Relaxed surfaces of Hf3ZrO (Cm)

Miller indices refer to the conventional cell with roughly a = 10.3 Å, b = 6.5 Å, c = 5.6 Å, beta = 90.1°. A slab's termination, or an adsorbate's site, needn't be the most stable one. Unless it was free, the lattice is the bulk crystal's, which may come from another functional.

A (001) slab (24 Hf, 8 O and 8 Zr atoms), relaxed in r2SCAN with the first 22 atoms held:
40
Lattice="6.0555 0 0 -0.8001 10.9113 0 0 0 26.237" pbc="T T F"
O 1.293 0.813 6.536
O 3.92 6.269 6.536
Hf 1.286 2.718 7.248
Hf 5.633 5.437 7.247
Hf 3.914 8.173 7.248
Hf 2.206 10.892 7.247
Hf 2.607 5.444 8.02
Hf 5.234 10.899 8.02
Zr 4.282 2.692 8.264
Zr 0.855 8.148 8.264
Hf 2.148 1.349 10.027
Zr 0.451 4.088 9.973
Hf 4.775 6.805 10.027
Zr 3.079 9.544 9.973
Hf 5.18 1.352 11.025
Hf 3.466 4.08 11.025
Hf 1.752 6.808 11.025
Hf 0.039 9.536 11.025
O 1.03 0.647 11.875
O 3.273 2.056 11.862
O 3.657 6.103 11.875
O -0.155 7.512 11.862
Hf 1.303 2.717 12.851
Hf 5.641 5.451 12.851
Hf 3.931 8.172 12.851
Hf 2.213 10.906 12.851
Zr 4.308 2.706 13.74
Zr 0.88 8.162 13.74
Hf 0.03 0.019 13.799
Hf 2.658 5.475 13.799
Zr 0.423 4.071 15.519
Zr 3.051 9.526 15.519
Hf 2.156 1.355 15.796
Hf 4.784 6.81 15.796
Hf 5.204 1.344 16.538
Hf 3.469 4.105 16.538
Hf 1.776 6.8 16.538
Hf 0.042 9.56 16.538
O 3.489 2.192 17.242
O 0.061 7.647 17.242

A (001) slab with F added as an adsorbate (1 F, 24 Hf, 8 O and 8 Zr atoms), relaxed in r2SCAN with the first 22 atoms held:
41
Lattice="6.0555 0 0 -0.8001 10.9113 0 0 0 26.237" pbc="T T F"
O 3.476 2.184 6.49
O 0.048 7.639 6.49
Hf 5.191 1.337 7.193
Hf 3.457 4.097 7.194
Hf 1.763 6.793 7.193
Hf 0.029 9.552 7.194
Hf 2.146 1.348 7.947
Hf 4.774 6.804 7.947
Zr 0.424 4.071 8.224
Zr 3.052 9.527 8.224
Hf 0.006 0.004 9.968
Zr 4.308 2.707 9.956
Hf 2.633 5.459 9.968
Zr 0.88 8.162 9.956
Hf 1.305 2.716 10.907
Hf 5.641 5.453 10.907
Hf 3.933 8.172 10.907
Hf 2.213 10.909 10.907
O 1.03 0.647 11.862
O 3.273 2.056 11.875
O 3.657 6.103 11.862
O -0.155 7.512 11.875
Hf 5.181 1.365 12.735
Hf 3.48 4.078 12.723
Hf 1.76 6.82 12.729
Hf 0.044 9.536 12.739
Hf 2.151 1.367 13.692
Hf 4.801 6.8 13.694
Zr 3.104 9.573 13.774
Zr 0.496 4.103 13.884
Zr 4.245 2.715 15.467
Zr 0.851 8.116 15.471
Hf 2.633 5.476 15.669
Hf 5.235 10.9 15.706
Hf 3.914 8.185 16.443
Hf 2.231 10.893 16.453
Hf 1.25 2.725 16.661
Hf 5.602 5.414 16.655
O 1.291 0.79 17.182
O 3.871 6.273 17.208
F 0.836 4.347 17.943

A (001) slab with F added as an adsorbate (1 F, 24 Hf, 8 O and 8 Zr atoms), relaxed in r2SCAN with the first 22 atoms held:
41
Lattice="6.0555 0 0 -0.8001 10.9113 0 0 0 26.237" pbc="T T F"
O 1.293 0.813 6.536
O 3.92 6.269 6.536
Hf 1.286 2.718 7.248
Hf 5.633 5.437 7.247
Hf 3.914 8.173 7.248
Hf 2.206 10.892 7.247
Hf 2.607 5.444 8.02
Hf 5.234 10.899 8.02
Zr 4.282 2.692 8.264
Zr 0.855 8.148 8.264
Hf 2.148 1.349 10.027
Zr 0.451 4.088 9.973
Hf 4.775 6.805 10.027
Zr 3.079 9.544 9.973
Hf 5.18 1.352 11.025
Hf 3.466 4.08 11.025
Hf 1.752 6.808 11.025
Hf 0.039 9.536 11.025
O 1.03 0.647 11.875
O 3.273 2.056 11.862
O 3.657 6.103 11.875
O -0.155 7.512 11.862
Hf 1.302 2.724 12.834
Hf 2.23 10.899 12.827
Hf 5.634 5.453 12.851
Hf 3.937 8.171 12.858
Zr 4.308 2.696 13.749
Zr 0.887 8.167 13.736
Hf 0.057 0.018 13.819
Hf 2.643 5.478 13.782
Zr 0.404 4.033 15.511
Zr 3.016 9.559 15.521
Hf 2.134 1.366 15.809
Hf 4.762 6.796 15.77
Hf 3.439 4.093 16.509
Hf 1.777 6.791 16.498
Hf 5.141 1.371 16.643
Hf 0.035 9.539 16.628
O 0.043 7.621 17.213
O 3.434 2.196 17.304
F 0.736 0.483 17.696

A (100) slab (12 Hf, 4 O and 4 Zr atoms), relaxed in r2SCAN with the first 10 atoms held:
20
Lattice="5.6246 0 0 0 6.4431 0 0 0 23.9352" pbc="T T F"
O 1.897 0 6.568
Hf 0.059 0 7.536
Hf 2.748 1.597 7.517
Hf 2.748 4.846 7.517
Zr 5.576 3.222 7.627
O 1.906 3.222 8.728
Zr 3.796 0 10.037
Hf 0.938 1.616 10.043
Hf 0.938 4.827 10.043
Hf 3.741 3.222 10.058
O 1.883 3.222 11.386
Zr 5.597 0 12.715
Hf 2.733 1.613 12.663
Hf 0.016 3.222 12.673
Hf 2.733 4.83 12.663
O 1.895 0 13.902
Hf 3.729 0 15.119
Hf 0.924 1.62 15.149
Zr 3.773 3.222 15.075
Hf 0.924 4.823 15.149

A (100) slab (12 Hf, 4 O and 4 Zr atoms), relaxed in r2SCAN with the first 10 atoms held:
20
Lattice="5.6246 0 0 0 6.4431 0 0 0 23.9352" pbc="T T F"
Hf 3.736 0 6.362
Hf 0.908 1.621 6.351
Zr 3.781 3.222 6.399
Hf 0.908 4.822 6.351
O 1.9 0 7.583
Zr 5.611 0 8.803
Hf 2.742 1.611 8.82
Hf 5.623 3.222 8.849
Hf 2.742 4.832 8.82
O 1.893 3.222 10.058
Hf 0.956 1.624 11.433
Hf 3.743 3.222 11.444
Hf 0.956 4.819 11.433
Zr 3.764 0 11.494
O 1.908 3.222 12.702
Zr 5.58 3.222 13.838
Hf 0.064 0 13.925
Hf 2.738 1.603 13.967
Hf 2.738 4.84 13.967
O 1.89 0 14.913

A (100) slab with F added as an adsorbate (1 F, 24 Hf, 8 O and 8 Zr atoms), relaxed in r2SCAN with the first 20 atoms held:
41
Lattice="5.6246 6.4431 0 -5.6246 6.4431 0 0 0 23.9352" pbc="T T F"
O -3.728 6.443 6.568
O 1.897 6.443 6.568
Hf -2.876 4.846 7.517
Hf 2.748 4.846 7.517
Hf -5.565 6.443 7.536
Hf 0.059 6.443 7.536
Hf -2.876 8.04 7.517
Hf 2.748 8.04 7.517
Zr -0.049 3.222 7.627
Zr -0.049 9.665 7.627
O 1.906 3.222 8.728
O 1.906 9.665 8.728
Hf 0.938 1.616 10.043
Hf 0.938 4.827 10.043
Zr -1.829 6.443 10.037
Zr 3.796 6.443 10.037
Hf 0.938 8.059 10.043
Hf 0.938 11.27 10.043
Hf -1.883 3.222 10.058
Hf -1.883 9.665 10.058
O 1.886 3.221 11.397
O 1.888 9.665 11.381
Hf 0.04 3.222 12.711
Hf -2.901 4.839 12.653
Hf 2.752 4.821 12.676
Zr -0.026 6.427 12.698
Zr 5.599 6.458 12.697
Hf 2.723 8.046 12.653
Hf -2.872 8.065 12.676
Hf 0.013 9.665 12.661
O -3.735 6.449 13.901
O 1.89 6.437 13.902
Zr -1.91 3.221 15.023
Hf -1.868 6.384 15.103
Hf 3.757 6.502 15.103
Hf 0.89 8.07 15.138
Zr -1.828 9.665 15.1
Hf 0.89 11.259 15.139
Hf 0.992 1.569 15.189
Hf 0.992 4.874 15.189
F 1.692 3.221 16.362

A (100) slab with F added as an adsorbate (1 F, 24 Hf, 8 O and 8 Zr atoms), relaxed in r2SCAN with the first 20 atoms held:
41
Lattice="5.6246 6.4431 0 -5.6246 6.4431 0 0 0 23.9352" pbc="T T F"
O -3.728 6.443 6.568
O 1.897 6.443 6.568
Hf -2.876 4.846 7.517
Hf 2.748 4.846 7.517
Hf -5.565 6.443 7.536
Hf 0.059 6.443 7.536
Hf -2.876 8.04 7.517
Hf 2.748 8.04 7.517
Zr -0.049 3.222 7.627
Zr -0.049 9.665 7.627
O 1.906 3.222 8.728
O 1.906 9.665 8.728
Hf 0.938 1.616 10.043
Hf 0.938 4.827 10.043
Zr -1.829 6.443 10.037
Zr 3.796 6.443 10.037
Hf 0.938 8.059 10.043
Hf 0.938 11.27 10.043
Hf -1.883 3.222 10.058
Hf -1.883 9.665 10.058
O 1.886 3.212 11.386
O 1.886 9.674 11.386
Hf 0.014 3.213 12.656
Hf -2.892 4.83 12.687
Hf 2.716 4.83 12.655
Zr -0.034 6.443 12.694
Zr 5.585 6.443 12.745
Hf -2.892 8.056 12.687
Hf 2.716 8.056 12.655
Hf 0.014 9.673 12.656
O -3.728 6.443 13.904
O 1.87 6.443 13.891
Zr -1.822 3.184 15.065
Hf 0.884 4.825 15.142
Hf 3.694 6.443 15.088
Hf 0.884 8.061 15.142
Zr -1.822 9.702 15.065
Hf 0.92 1.654 15.166
Hf -1.864 6.443 15.165
Hf 0.92 11.232 15.166
F -3.756 6.443 16.378

A (100) slab with F added as an adsorbate (1 F, 24 Hf, 8 O and 8 Zr atoms), relaxed in r2SCAN with the first 20 atoms held:
41
Lattice="5.6246 6.4431 0 -5.6246 6.4431 0 0 0 23.9352" pbc="T T F"
O -3.728 6.443 6.568
O 1.897 6.443 6.568
Hf -2.876 4.846 7.517
Hf 2.748 4.846 7.517
Hf -5.565 6.443 7.536
Hf 0.059 6.443 7.536
Hf -2.876 8.04 7.517
Hf 2.748 8.04 7.517
Zr -0.049 3.222 7.627
Zr -0.049 9.665 7.627
O 1.906 3.222 8.728
O 1.906 9.665 8.728
Hf 0.938 1.616 10.043
Hf 0.938 4.827 10.043
Zr -1.829 6.443 10.037
Zr 3.796 6.443 10.037
Hf 0.938 8.059 10.043
Hf 0.938 11.27 10.043
Hf -1.883 3.222 10.058
Hf -1.883 9.665 10.058
O 1.879 3.222 11.389
O 1.893 9.665 11.384
Hf 0.003 3.222 12.676
Hf -2.883 4.839 12.659
Hf 2.725 4.825 12.664
Zr 5.595 6.424 12.708
Zr -0.03 6.463 12.708
Hf 2.742 8.047 12.659
Hf -2.899 8.062 12.664
Hf 0.041 9.665 12.661
O 1.892 6.433 13.908
O -3.733 6.453 13.908
Zr -1.784 9.665 15.044
Zr -1.856 3.222 15.095
Hf 3.725 6.408 15.12
Hf -1.9 6.479 15.119
Hf 0.89 1.583 15.18
Hf 0.891 4.859 15.18
Hf 0.926 8.053 15.16
Hf 0.925 11.277 15.161
F 0.281 3.221 16.446

A (001) slab with CO added as an adsorbate (1 C, 24 Hf, 9 O and 8 Zr atoms), relaxed in RPBE with the first 22 atoms held:
42
Lattice="6.1316 0 0 -0.8026 11.0448 0 0 0 26.3364" pbc="T T F"
O 3.533 2.218 6.48
O 0.066 7.74 6.48
Hf 5.259 1.361 7.219
Hf 3.511 4.145 7.219
Hf 1.792 6.883 7.219
Hf 0.043 9.667 7.219
Hf 2.18 1.369 7.971
Hf 4.845 6.891 7.971
Zr 0.437 4.124 8.244
Zr 3.102 9.646 8.244
Zr 4.366 2.741 9.991
Hf 2.662 5.521 9.995
Zr 0.899 8.263 9.991
Hf 5.326 11.043 9.995
Hf 1.318 2.751 10.936
Hf 5.715 5.514 10.936
Hf 3.983 8.274 10.936
Hf 2.248 11.037 10.936
O 1.038 0.652 11.912
O 3.316 2.082 11.924
O 3.702 6.174 11.912
O -0.151 7.604 11.924
Hf 5.26 1.388 12.776
Hf 3.52 4.136 12.835
Hf 1.777 6.88 12.769
Hf 0.046 9.657 12.812
Hf 2.178 1.37 13.763
Hf 4.845 6.908 13.759
Zr 0.456 4.145 13.851
Zr 3.117 9.647 13.885
Hf 6.104 0.105 15.553
Zr 0.95 8.157 15.575
Zr 4.348 2.751 15.814
Hf 2.684 5.519 15.788
Hf 1.299 2.804 16.543
Hf 5.732 5.48 16.535
Hf 4.241 8.336 16.624
Hf 1.979 10.983 16.667
C -0.019 9.723 16.973
O 2.995 1.865 17.312
O 3.981 6.411 17.259
O 1.143 9.323 17.677

A (001) slab with CO added as an adsorbate (1 C, 24 Hf, 9 O and 8 Zr atoms), relaxed in RPBE with the first 22 atoms held:
42
Lattice="6.1316 0 0 -0.8026 11.0448 0 0 0 26.3364" pbc="T T F"
O 1.321 0.83 6.523
O 3.985 6.352 6.523
Hf 1.307 2.747 7.275
Hf 5.706 5.507 7.275
Hf 3.971 8.269 7.275
Hf 2.239 11.029 7.275
Hf 2.646 5.511 8.041
Hf 5.31 11.034 8.041
Zr 4.347 2.73 8.284
Zr 0.88 8.253 8.284
Zr 0.454 4.134 10.017
Zr 3.118 9.657 10.017
Hf 2.173 1.364 10.053
Hf 4.838 6.887 10.053
Hf 5.244 1.367 11.054
Hf 3.51 4.129 11.054
Hf 1.777 6.89 11.054
Hf 0.043 9.651 11.054
O 1.038 0.652 11.924
O 3.316 2.082 11.912
O 3.702 6.174 11.924
O -0.151 7.604 11.912
Hf 1.308 2.76 12.853
Hf 5.705 5.518 12.92
Hf 3.963 8.296 12.883
Hf 3.047 0.01 12.959
Zr 4.373 2.767 13.805
Zr 0.9 8.273 13.813
Hf 6.125 0.013 13.876
Hf 2.672 5.517 13.901
Zr 0.486 4.033 15.625
Hf 4.828 7.013 15.639
Hf 2.205 1.384 15.829
Zr 3.108 9.668 15.87
Hf 5.275 1.346 16.593
Hf 0.044 9.741 16.606
Hf 3.774 4.225 16.684
Hf 1.53 6.847 16.721
C 5.655 5.593 17.051
O 3.524 2.291 17.286
O 1.735 8.779 17.352
O 0.692 5.192 17.741

A (001) slab (24 Hf, 8 O and 8 Zr atoms), relaxed in RPBE with the first 22 atoms held:
40
Lattice="6.1316 0 0 -0.8026 11.0448 0 0 0 26.3364" pbc="T T F"
O 3.533 2.218 6.48
O 0.066 7.74 6.48
Hf 5.259 1.361 7.219
Hf 3.511 4.145 7.219
Hf 1.792 6.883 7.219
Hf 0.043 9.667 7.219
Hf 2.18 1.369 7.971
Hf 4.845 6.891 7.971
Zr 0.437 4.124 8.244
Zr 3.102 9.646 8.244
Zr 4.366 2.741 9.991
Hf 2.662 5.521 9.995
Zr 0.899 8.263 9.991
Hf 5.326 11.043 9.995
Hf 1.318 2.751 10.936
Hf 5.715 5.514 10.936
Hf 3.983 8.274 10.936
Hf 2.248 11.037 10.936
O 1.038 0.652 11.912
O 3.316 2.082 11.924
O 3.702 6.174 11.912
O -0.151 7.604 11.924
Hf 5.264 1.371 12.806
Hf 3.519 4.135 12.832
Hf 1.776 6.895 12.805
Hf 0.053 9.659 12.784
Hf 2.19 1.351 13.773
Zr 0.454 4.139 13.809
Hf 4.839 6.911 13.762
Zr 3.117 9.652 13.869
Zr 0.877 8.256 15.583
Hf 5.322 11.035 15.56
Zr 4.367 2.704 15.774
Hf 2.64 5.527 15.759
Hf 1.34 2.747 16.544
Hf 5.68 5.493 16.537
Hf 3.969 8.26 16.59
Hf 2.235 11.038 16.599
O 3.969 6.34 17.315
O 2.981 1.868 17.384

A (100) slab with CO added as an adsorbate (1 C, 24 Hf, 9 O and 8 Zr atoms), relaxed in RPBE with the first 20 atoms held:
42
Lattice="5.6743 6.5205 0 -5.6743 6.5205 0 0 0 24.0451" pbc="T T F"
O -3.752 6.521 6.569
O 1.922 6.521 6.569
Hf -2.887 4.909 7.54
Hf 2.787 4.909 7.54
Hf -2.887 8.132 7.54
Hf 2.787 8.132 7.54
Hf -5.614 6.521 7.565
Hf 0.06 6.521 7.565
Zr -0.05 3.26 7.651
Zr -0.05 9.781 7.651
O 1.924 3.26 8.753
O 1.924 9.781 8.753
Hf 0.936 1.631 10.089
Hf -1.891 3.26 10.102
Hf 0.936 4.889 10.089
Zr -1.855 6.521 10.086
Zr 3.819 6.521 10.086
Hf 0.936 8.152 10.089
Hf -1.891 9.781 10.102
Hf 0.936 11.41 10.089
O 1.896 9.793 11.438
O 1.927 3.242 11.465
Hf 0.013 3.26 12.725
Hf -2.903 4.905 12.731
Hf 2.81 4.881 12.706
Hf 2.761 8.131 12.677
Hf 0.024 9.804 12.741
Zr 0.005 0.055 12.827
Zr -0.038 6.497 12.776
Hf -2.867 8.16 12.807
O 1.924 6.514 13.931
O -3.723 6.549 14.068
Zr -2.021 3.179 15.161
Hf 3.752 6.521 15.217
Hf 0.889 8.153 15.187
Zr -1.815 9.825 15.186
Hf 0.883 11.415 15.247
Hf 1.033 4.972 15.267
Hf -1.882 6.336 15.325
Hf 0.937 1.687 15.413
C -0.077 3.315 16.275
O -0.754 4.533 16.506

A (100) slab with CO added as an adsorbate (1 C, 24 Hf, 9 O and 8 Zr atoms), relaxed in RPBE with the first 20 atoms held:
42
Lattice="5.6743 6.5205 0 -5.6743 6.5205 0 0 0 24.0451" pbc="T T F"
O -3.752 6.521 6.569
O 1.922 6.521 6.569
Hf -2.887 4.909 7.54
Hf 2.787 4.909 7.54
Hf -2.887 8.132 7.54
Hf 2.787 8.132 7.54
Hf -5.614 6.521 7.565
Hf 0.06 6.521 7.565
Zr -0.05 3.26 7.651
Zr -0.05 9.781 7.651
O 1.924 3.26 8.753
O 1.924 9.781 8.753
Hf 0.936 1.631 10.089
Hf -1.891 3.26 10.102
Hf 0.936 4.889 10.089
Zr -1.855 6.521 10.086
Zr 3.819 6.521 10.086
Hf 0.936 8.152 10.089
Hf -1.891 9.781 10.102
Hf 0.936 11.41 10.089
O 1.892 3.239 11.444
O 1.921 9.811 11.465
Hf 2.753 4.911 12.675
Zr -0.031 6.511 12.74
Hf 2.794 8.164 12.699
Hf 0.005 9.793 12.732
Hf 0.029 3.232 12.752
Hf -2.875 4.89 12.83
Hf -2.906 8.125 12.751
Zr -0.001 13.008 12.823
O 1.918 6.531 13.939
O -3.738 6.468 14.1
Zr -1.813 3.211 15.183
Hf 0.864 4.889 15.192
Hf 3.769 6.541 15.197
Hf 0.97 8.111 15.228
Zr -1.951 9.865 15.165
Hf 0.88 1.618 15.262
Hf 0.847 11.283 15.399
Hf -1.829 6.774 15.455
C -0.864 8.386 16.441
O -0.11 9.586 16.577
